Relaxed structures: MgB2GeO6

In MgB2GeO6, every B atom was replaced by Al or Ga. Each began in the structure of MgB2GeO6, and the atoms and the lattice relaxed within its symmetry.

MgB2GeO6 (R-3), relaxed in BLYP (Quantum ESPRESSO):
{"group": "R-3", "cell": {"a": 4.648, "c": 14.76}, "sites": [["B", "6c", 0, 0, 0.2416], ["Ge", "3b", 0, 0, 0.5], ["Mg", "3a", 0, 0, 0], ["O", "18f", 0.0216, 0.309, 0.244]]}

MgB2GeO6 (R-3), relaxed in LDA (SIESTA):
{"group": "R-3", "cell": {"a": 4.57, "c": 14.155}, "sites": [["B", "6c", 0, 0, 0.2421], ["Ge", "3b", 0, 0, 0.5], ["Mg", "3a", 0, 0, 0], ["O", "18f", 0.0181, 0.708, 0.245]]}

MgAl2GeO6 (R-3), relaxed in PBEsol (VASP):
{"group": "R-3", "cell": {"a": 4.871, "c": 14.677}, "sites": [["Al", "6c", 0, 0, 0.1838], ["Ge", "3b", 0, 0, 0.5], ["Mg", "3a", 0, 0, 0], ["O", "18f", 0.0098, 0.6886, 0.0986]]}

MgAl2GeO6 (R-3), relaxed in r2SCAN (VASP):
{"group": "R-3", "cell": {"a": 4.858, "c": 14.586}, "sites": [["Al", "6c", 0, 0, 0.184], ["Ge", "3b", 0, 0, 0.5], ["Mg", "3a", 0, 0, 0], ["O", "18f", 0.0094, 0.688, 0.0987]]}

MgAl2GeO6 (R-3), relaxed in BLYP (Quantum ESPRESSO):
{"group": "R-3", "cell": {"a": 4.953, "c": 14.904}, "sites": [["Al", "6c", 0, 0, 0.1847], ["Ge", "3b", 0, 0, 0.5], ["Mg", "3a", 0, 0, 0], ["O", "18f", 0.0089, 0.321, 0.0992]]}

MgAl2GeO6 (R-3), relaxed in LDA (SIESTA):
{"group": "R-3", "cell": {"a": 4.848, "c": 14.574}, "sites": [["Al", "6c", 0, 0, 0.1841], ["Ge", "3b", 0, 0, 0.5], ["Mg", "3a", 0, 0, 0], ["O", "18f", 0.008, 0.3192, 0.0982]]}

MgGa2GeO6 (R-3), relaxed in HSE06 (VASP):
{"group": "R-3", "cell": {"a": 4.985, "c": 14.459}, "sites": [["Ga", "6c", 0, 0, 0.1938], ["Ge", "3b", 0, 0, 0.5], ["Mg", "3a", 0, 0, 0], ["O", "18f", 0.0031, 0.3612, 0.7629]]}

MgGa2GeO6 (R-3), relaxed in PBEsol (VASP):
{"group": "R-3", "cell": {"a": 4.999, "c": 14.473}, "sites": [["Ga", "6c", 0, 0, 0.1936], ["Ge", "3b", 0, 0, 0.5], ["Mg", "3a", 0, 0, 0], ["O", "18f", 0.004, 0.3616, 0.7622]]}

MgGa2GeO6 (R-3), relaxed in r2SCAN (VASP):
{"group": "R-3", "cell": {"a": 4.996, "c": 14.393}, "sites": [["Ga", "6c", 0, 0, 0.1937], ["Ge", "3b", 0, 0, 0.5], ["Mg", "3a", 0, 0, 0], ["O", "18f", 0.0039, 0.6418, 0.7623]]}

MgGa2GeO6 (R-3), relaxed in BLYP (Quantum ESPRESSO):
{"group": "R-3", "cell": {"a": 5.094, "c": 14.718}, "sites": [["Ga", "6c", 0, 0, 0.1954], ["Ge", "3b", 0, 0, 0.5], ["Mg", "3a", 0, 0, 0], ["O", "18f", 0.0031, 0.6425, 0.7625]]}

MgGa2GeO6 (R-3), relaxed in LDA (SIESTA):
{"group": "R-3", "cell": {"a": 4.98, "c": 14.375}, "sites": [["Ga", "6c", 0, 0, 0.1934], ["Ge", "3b", 0, 0, 0.5], ["Mg", "3a", 0, 0, 0], ["O", "18f", 0.0059, 0.3628, 0.7618]]}
